Relaxed structures from a DFT study of HF adsorbed on bare tetragonal SrTiO3(001), SrO-ended

They can include metastable forms and reference structures, such as a clean host or a free molecule. Learned potentials proposed many of the starting structures, and made any amorphous part.

A slab (FHO56Sr24Ti16), relaxed in r2SCAN+rVV10 with the first 40 atoms held:
98
Lattice="11.0046 0 0 0 11.0046 0 0 0 25" pbc="T T F"
O 5.495 0.001 5
O 10.998 0.001 5
O 2.754 2.752 5
O 8.257 2.752 5
O 5.495 5.503 5
O 10.998 5.503 5
O 2.754 8.255 5
O 8.257 8.255 5
Sr 2.751 0.003 5.193
Sr 8.253 0.003 5.193
Sr 5.499 2.754 5.193
Sr 11.001 2.754 5.193
Sr 2.751 5.505 5.193
Sr 8.253 5.505 5.193
Sr 5.499 8.256 5.193
Sr 11.001 8.256 5.193
Ti 5.501 0.002 6.918
Ti 11.003 0.002 6.918
Ti 2.749 2.753 6.918
Ti 8.252 2.753 6.918
Ti 5.501 5.505 6.918
Ti 11.003 5.505 6.918
Ti 2.749 8.256 6.918
Ti 8.252 8.256 6.918
O 4.061 1.313 6.957
O 9.564 1.313 6.957
O 1.31 1.441 6.95
O 6.812 1.441 6.95
O 4.188 4.064 6.958
O 9.69 4.064 6.958
O 1.437 4.192 6.951
O 6.939 4.192 6.951
O 4.061 6.816 6.957
O 9.564 6.816 6.957
O 1.31 6.943 6.95
O 6.812 6.943 6.95
O 4.188 9.567 6.958
O 9.69 9.567 6.958
O 1.437 9.694 6.951
O 6.939 9.694 6.951
O 0.007 0.001 8.913
Sr 8.249 0.009 8.919
Sr 0.001 2.706 8.938
O 2.689 2.803 8.924
Sr 5.516 2.759 8.919
O 8.267 2.779 8.919
Sr 2.799 5.511 8.932
O 5.504 5.494 8.912
Sr 8.194 5.497 8.929
O 2.71 8.227 8.919
Sr 0.002 8.314 8.922
Sr 5.491 8.255 8.919
O 8.247 8.254 8.904
Sr 2.749 10.998 8.926
O 5.528 10.985 8.889
O 0.049 5.465 8.969
O 4.207 1.432 10.757
Ti 10.991 5.513 10.816
O 9.702 6.951 10.838
O 4.062 9.689 10.846
Ti 0.001 0.01 10.931
Ti 5.494 0.002 10.874
O 1.435 1.315 10.881
O 6.948 1.312 10.858
O 9.696 1.445 10.875
Ti 2.759 2.737 10.939
Ti 8.269 2.755 10.948
O 6.81 4.066 10.891
O 4.046 4.201 10.883
O 9.57 4.218 10.943
Ti 5.482 5.497 10.936
O 6.936 6.815 10.873
O 4.195 6.949 10.86
Ti 8.239 8.259 10.9
O 1.307 9.563 10.889
O 6.813 9.567 10.852
O 9.563 9.701 10.87
O 1.43 6.787 10.984
Ti 2.744 8.232 10.953
O 1.279 4.087 11.113
Sr 5.511 2.694 12.639
Sr 5.494 8.273 12.633
Sr 2.79 10.988 12.648
Sr 8.228 11.003 12.633
Sr 8.188 5.534 12.667
Sr 10.951 8.31 12.66
O 5.489 0.009 12.798
O 10.991 0.01 12.841
O 2.943 2.566 12.782
Sr 0.057 2.683 12.802
O 8.233 2.711 12.84
Sr 2.78 5.41 12.791
O 5.484 5.518 12.839
O 2.807 8.294 12.839
O 8.229 8.28 12.809
O 10.67 5.827 13.01
H 0.174 5.304 13.668
F 1.195 4.276 14.311

A slab (FHO56Sr24Ti16), relaxed in r2SCAN+rVV10 with the first 40 atoms held:
98
Lattice="11.0046 0 0 0 11.0046 0 0 0 25" pbc="T T F"
O 5.495 0.001 5
O 10.998 0.001 5
O 2.754 2.752 5
O 8.257 2.752 5
O 5.495 5.503 5
O 10.998 5.503 5
O 2.754 8.255 5
O 8.257 8.255 5
Sr 2.751 0.003 5.193
Sr 8.253 0.003 5.193
Sr 5.499 2.754 5.193
Sr 11.001 2.754 5.193
Sr 2.751 5.505 5.193
Sr 8.253 5.505 5.193
Sr 5.499 8.256 5.193
Sr 11.001 8.256 5.193
Ti 5.501 0.002 6.918
Ti 11.003 0.002 6.918
Ti 2.749 2.753 6.918
Ti 8.252 2.753 6.918
Ti 5.501 5.505 6.918
Ti 11.003 5.505 6.918
Ti 2.749 8.256 6.918
Ti 8.252 8.256 6.918
O 4.061 1.313 6.957
O 9.564 1.313 6.957
O 1.31 1.441 6.95
O 6.812 1.441 6.95
O 4.188 4.064 6.958
O 9.69 4.064 6.958
O 1.437 4.192 6.951
O 6.939 4.192 6.951
O 4.061 6.816 6.957
O 9.564 6.816 6.957
O 1.31 6.943 6.95
O 6.812 6.943 6.95
O 4.188 9.567 6.958
O 9.69 9.567 6.958
O 1.437 9.694 6.951
O 6.939 9.694 6.951
Sr 2.753 0.05 8.938
Sr 11 2.747 8.918
O 2.749 2.752 8.914
Sr 5.5 2.763 8.925
O 8.27 2.774 8.89
Sr 2.753 5.446 8.921
O 0.001 5.503 8.904
O 5.469 5.531 8.919
Sr 8.242 5.505 8.919
Sr 5.55 8.25 8.932
O 8.248 8.264 8.912
Sr 10.945 8.263 8.93
O 0.021 10.979 8.919
O 5.448 10.955 8.924
Sr 8.267 11.002 8.92
O 2.792 8.294 8.969
O 6.961 1.319 10.761
O 9.561 4.194 10.848
O 1.45 6.804 10.841
Ti 2.736 8.247 10.816
Ti 0.016 0.001 10.948
Ti 5.512 0.02 10.939
O 1.446 1.306 10.882
O 4.188 1.44 10.876
O 9.701 1.444 10.854
Ti 2.752 2.745 10.931
Ti 8.246 2.754 10.875
O 1.306 4.054 10.875
O 6.81 4.067 10.85
O 4.056 4.197 10.884
Ti 10.992 5.502 10.901
O 6.948 6.807 10.864
O 9.689 6.946 10.87
Ti 8.233 8.264 10.937
O 1.312 9.537 10.947
O 6.794 9.554 10.888
O 9.557 9.695 10.888
Ti 5.495 5.528 10.953
O 4.183 6.974 10.979
O 4.027 9.673 11.111
Sr 8.263 0.062 12.64
Sr 5.54 2.773 12.648
Sr 10.978 2.757 12.633
Sr 8.246 5.487 12.634
Sr 2.702 5.448 12.66
Sr 10.938 8.226 12.669
O 10.978 0.042 12.841
Sr 2.813 0.075 12.803
O 5.689 0.188 12.782
O 2.745 2.744 12.841
O 8.244 2.744 12.799
O 5.551 5.465 12.839
O 10.975 5.477 12.809
O 8.238 8.239 12.839
Sr 5.528 8.352 12.791
O 2.419 7.929 13.01
H 2.925 8.45 13.672
F 3.945 9.483 14.312

A slab (FHO56Sr24Ti16), relaxed in r2SCAN+rVV10 with the first 40 atoms held:
98
Lattice="11.0046 0 0 0 11.0046 0 0 0 25" pbc="T T F"
O 5.495 0.001 5
O 10.998 0.001 5
O 2.754 2.752 5
O 8.257 2.752 5
O 5.495 5.503 5
O 10.998 5.503 5
O 2.754 8.255 5
O 8.257 8.255 5
Sr 2.751 0.003 5.193
Sr 8.253 0.003 5.193
Sr 5.499 2.754 5.193
Sr 11.001 2.754 5.193
Sr 2.751 5.505 5.193
Sr 8.253 5.505 5.193
Sr 5.499 8.256 5.193
Sr 11.001 8.256 5.193
Ti 5.501 0.002 6.918
Ti 11.003 0.002 6.918
Ti 2.749 2.753 6.918
Ti 8.252 2.753 6.918
Ti 5.501 5.505 6.918
Ti 11.003 5.505 6.918
Ti 2.749 8.256 6.918
Ti 8.252 8.256 6.918
O 4.061 1.313 6.957
O 9.564 1.313 6.957
O 1.31 1.441 6.95
O 6.812 1.441 6.95
O 4.188 4.064 6.958
O 9.69 4.064 6.958
O 1.437 4.192 6.951
O 6.939 4.192 6.951
O 4.061 6.816 6.957
O 9.564 6.816 6.957
O 1.31 6.943 6.95
O 6.812 6.943 6.95
O 4.188 9.567 6.958
O 9.69 9.567 6.958
O 1.437 9.694 6.951
O 6.939 9.694 6.951
O 5.485 0.029 8.919
Sr 8.234 0.008 8.921
O 0.059 0.052 8.923
Sr 5.557 2.747 8.928
O 8.248 2.741 8.912
Sr 10.952 2.76 8.932
O 0.037 5.477 8.919
O 5.505 5.504 8.904
Sr 8.26 5.505 8.919
Sr 2.745 5.564 8.921
O 8.225 8.231 8.889
Sr 11.003 8.248 8.926
O 2.741 8.254 8.913
Sr 5.502 8.263 8.918
Sr 2.746 10.959 8.938
O 2.698 2.712 8.97
Ti 2.76 2.763 10.816
O 4.053 4.198 10.838
O 9.689 6.936 10.846
O 9.546 9.683 10.756
Ti 5.481 0.005 10.949
O 6.941 1.316 10.892
O 9.705 1.448 10.884
O 4.181 1.465 10.946
Ti 8.268 2.746 10.936
O 6.818 4.064 10.872
O 9.559 4.195 10.86
Ti 5.511 5.509 10.9
O 1.44 6.813 10.889
O 6.939 6.816 10.852
O 4.188 6.948 10.87
Ti 2.745 8.265 10.931
Ti 8.255 8.257 10.874
O 1.315 9.57 10.879
O 6.806 9.566 10.856
O 4.058 9.697 10.875
Ti 10.992 10.992 10.939
O 1.32 4.037 10.983
Ti 0.002 5.482 10.952
O 1.467 1.336 11.114
Sr 8.258 5.523 12.632
Sr 10.959 8.237 12.647
Sr 5.522 8.252 12.632
Sr 8.241 10.95 12.639
Sr 5.564 2.784 12.667
Sr 2.799 5.56 12.659
Sr 10.97 2.663 12.789
O 8.268 2.766 12.839
O 5.525 5.528 12.809
O 10.947 5.54 12.839
O 2.762 8.263 12.841
O 8.264 8.263 12.798
O 10.812 10.815 12.781
Sr 2.684 10.937 12.804
O 5.523 10.962 12.84
O 3.083 3.077 13.012
H 2.574 2.559 13.675
F 1.547 1.527 14.308

A slab (FHO56Sr24Ti16), relaxed in r2SCAN+rVV10 with the first 40 atoms held:
98
Lattice="11.0046 0 0 0 11.0046 0 0 0 25" pbc="T T F"
O 5.495 0.001 5
O 10.998 0.001 5
O 2.754 2.752 5
O 8.257 2.752 5
O 5.495 5.503 5
O 10.998 5.503 5
O 2.754 8.255 5
O 8.257 8.255 5
Sr 2.751 0.003 5.193
Sr 8.253 0.003 5.193
Sr 5.499 2.754 5.193
Sr 11.001 2.754 5.193
Sr 2.751 5.505 5.193
Sr 8.253 5.505 5.193
Sr 5.499 8.256 5.193
Sr 11.001 8.256 5.193
Ti 5.501 0.002 6.918
Ti 11.003 0.002 6.918
Ti 2.749 2.753 6.918
Ti 8.252 2.753 6.918
Ti 5.501 5.505 6.918
Ti 11.003 5.505 6.918
Ti 2.749 8.256 6.918
Ti 8.252 8.256 6.918
O 4.061 1.313 6.957
O 9.564 1.313 6.957
O 1.31 1.441 6.95
O 6.812 1.441 6.95
O 4.188 4.064 6.958
O 9.69 4.064 6.958
O 1.437 4.192 6.951
O 6.939 4.192 6.951
O 4.061 6.816 6.957
O 9.564 6.816 6.957
O 1.31 6.943 6.95
O 6.812 6.943 6.95
O 4.188 9.567 6.958
O 9.69 9.567 6.958
O 1.437 9.694 6.951
O 6.939 9.694 6.951
Sr 2.759 0.001 8.926
O 5.531 0.037 8.919
O 10.957 0.058 8.923
Sr 0.045 2.75 8.938
O 2.746 2.747 8.914
Sr 5.441 2.748 8.921
Sr 2.743 5.506 8.918
O 5.504 5.505 8.905
O 10.98 5.485 8.918
Sr 8.259 5.561 8.929
O 2.767 8.231 8.89
Sr 10.998 8.239 8.92
Sr 5.5 8.264 8.919
O 8.258 8.254 8.912
Sr 8.245 10.956 8.932
O 8.287 2.704 8.968
Ti 8.243 2.765 10.816
O 6.802 4.051 10.84
O 4.19 6.944 10.849
O 1.317 9.546 10.761
O 4.065 9.694 10.846
O 1.437 1.314 10.88
O 4.193 1.445 10.886
Ti 2.742 2.749 10.931
O 1.303 4.056 10.88
O 4.052 4.194 10.87
O 9.535 4.187 10.941
Ti 5.498 5.515 10.901
Ti 11.002 5.485 10.948
O 1.44 6.805 10.858
O 6.943 6.817 10.874
O 9.691 6.947 10.887
Ti 2.75 8.26 10.875
Ti 8.26 8.273 10.937
O 6.805 9.558 10.864
O 9.553 9.71 10.883
Ti 0.016 10.995 10.939
Ti 5.525 0.006 10.953
O 6.97 1.319 10.984
O 9.67 1.473 11.11
Sr 2.754 5.526 12.633
Sr 0.057 8.243 12.64
Sr 5.482 8.26 12.634
Sr 2.769 10.964 12.648
Sr 5.445 2.801 12.66
Sr 8.224 5.567 12.668
Sr 0.07 2.689 12.803
O 2.742 2.761 12.841
O 0.036 5.524 12.84
O 5.472 5.528 12.809
O 2.743 8.264 12.798
O 8.241 8.27 12.839
O 0.183 10.814 12.781
O 5.459 10.951 12.839
Sr 8.349 10.975 12.79
O 7.928 3.085 13.011
H 8.448 2.578 13.673
F 9.48 1.554 14.311

A slab (FHO56Sr24Ti16), relaxed in r2SCAN+rVV10 with the first 40 atoms held:
98
Lattice="11.0046 0 0 0 11.0046 0 0 0 25" pbc="T T F"
O 5.495 0.001 5
O 10.998 0.001 5
O 2.754 2.752 5
O 8.257 2.752 5
O 5.495 5.503 5
O 10.998 5.503 5
O 2.754 8.255 5
O 8.257 8.255 5
Sr 2.751 0.003 5.193
Sr 8.253 0.003 5.193
Sr 5.499 2.754 5.193
Sr 11.001 2.754 5.193
Sr 2.751 5.505 5.193
Sr 8.253 5.505 5.193
Sr 5.499 8.256 5.193
Sr 11.001 8.256 5.193
Ti 5.501 0.002 6.918
Ti 11.003 0.002 6.918
Ti 2.749 2.753 6.918
Ti 8.252 2.753 6.918
Ti 5.501 5.505 6.918
Ti 11.003 5.505 6.918
Ti 2.749 8.256 6.918
Ti 8.252 8.256 6.918
O 4.061 1.313 6.957
O 9.564 1.313 6.957
O 1.31 1.441 6.95
O 6.812 1.441 6.95
O 4.188 4.064 6.958
O 9.69 4.064 6.958
O 1.437 4.192 6.951
O 6.939 4.192 6.951
O 4.061 6.816 6.957
O 9.564 6.816 6.957
O 1.31 6.943 6.95
O 6.812 6.943 6.95
O 4.188 9.567 6.958
O 9.69 9.567 6.958
O 1.437 9.694 6.951
O 6.939 9.694 6.951
Sr 8.242 0.001 8.927
Sr 2.756 0.051 8.933
Sr 5.5 2.743 8.919
Sr 0.004 2.769 8.92
O 2.735 2.752 8.912
O 8.225 2.775 8.889
Sr 2.742 5.446 8.929
O 0.029 5.524 8.919
O 5.505 5.505 8.904
Sr 8.258 5.501 8.919
Sr 5.559 8.259 8.922
O 8.248 8.259 8.913
Sr 10.955 8.258 8.938
O 0.053 10.95 8.923
O 5.478 10.972 8.919
O 2.705 8.301 8.969
O 9.683 1.46 10.757
O 4.197 6.954 10.838
Ti 2.758 8.242 10.816
Ti 10.987 0.012 10.939
O 1.447 1.299 10.889
O 6.935 1.314 10.85
O 4.195 1.447 10.86
Ti 2.742 2.734 10.937
Ti 8.252 2.747 10.874
O 1.312 4.062 10.892
O 6.813 4.065 10.851
O 4.061 4.189 10.868
O 9.563 4.201 10.852
Ti 0 5.522 10.948
Ti 5.504 5.492 10.9
O 1.464 6.822 10.949
O 6.948 6.815 10.874
O 9.696 6.949 10.877
Ti 8.26 8.257 10.931
O 6.81 9.564 10.888
O 9.566 9.692 10.875
O 4.033 9.686 10.978
Ti 5.478 11.001 10.952
O 1.333 9.537 11.114
Sr 8.233 0.041 12.648
Sr 5.517 2.746 12.633
Sr 10.944 2.763 12.64
Sr 8.249 5.479 12.633
Sr 2.781 5.44 12.668
Sr 5.557 8.205 12.659
Sr 2.659 0.031 12.79
O 5.536 0.056 12.839
O 10.812 0.191 12.781
O 2.768 2.739 12.839
O 8.263 2.744 12.798
O 5.524 5.478 12.808
O 10.957 5.481 12.84
O 8.262 8.248 12.841
Sr 10.931 8.318 12.803
O 3.076 7.924 13.011
H 2.554 8.43 13.673
F 1.523 9.453 14.31
